Relaxed crystal structures

HfTa2N4 (C2/m), relaxed in r2SCAN:
{"group": "C2/m", "cell": {"a": 10.473, "b": 3.09, "c": 5.368, "beta": 102.63}, "sites": [["Hf", "2a", 0, 0, 0], ["Ta", "4i", 0.2303, 0, 0.7304], ["N", "4i", 0.1436, 0, 0.3585], ["N", "4i", 0.3724, 0, 0.117]]}

Sc4Si2N (Immm), relaxed in r2SCAN:
{"group": "Immm", "cell": {"a": 3.772, "b": 5.961, "c": 10.751}, "sites": [["Sc", "4g", 0, 0.2587, 0], ["Sc", "4i", 0, 0, 0.3005], ["Si", "4j", 0.5, 0, 0.1268], ["N", "2c", 0.5, 0.5, 0]]}

Sc4Si2N (Pbam), relaxed in r2SCAN:
{"group": "Pbam", "cell": {"a": 7.007, "b": 10.652, "c": 3.395}, "sites": [["Sc", "4h", 0.2013, 0.0584, 0.5], ["Sc", "4g", 0.3772, 0.3104, 0], ["Si", "4h", 0.0764, 0.3359, 0.5], ["N", "2a", 0, 0, 0]]}
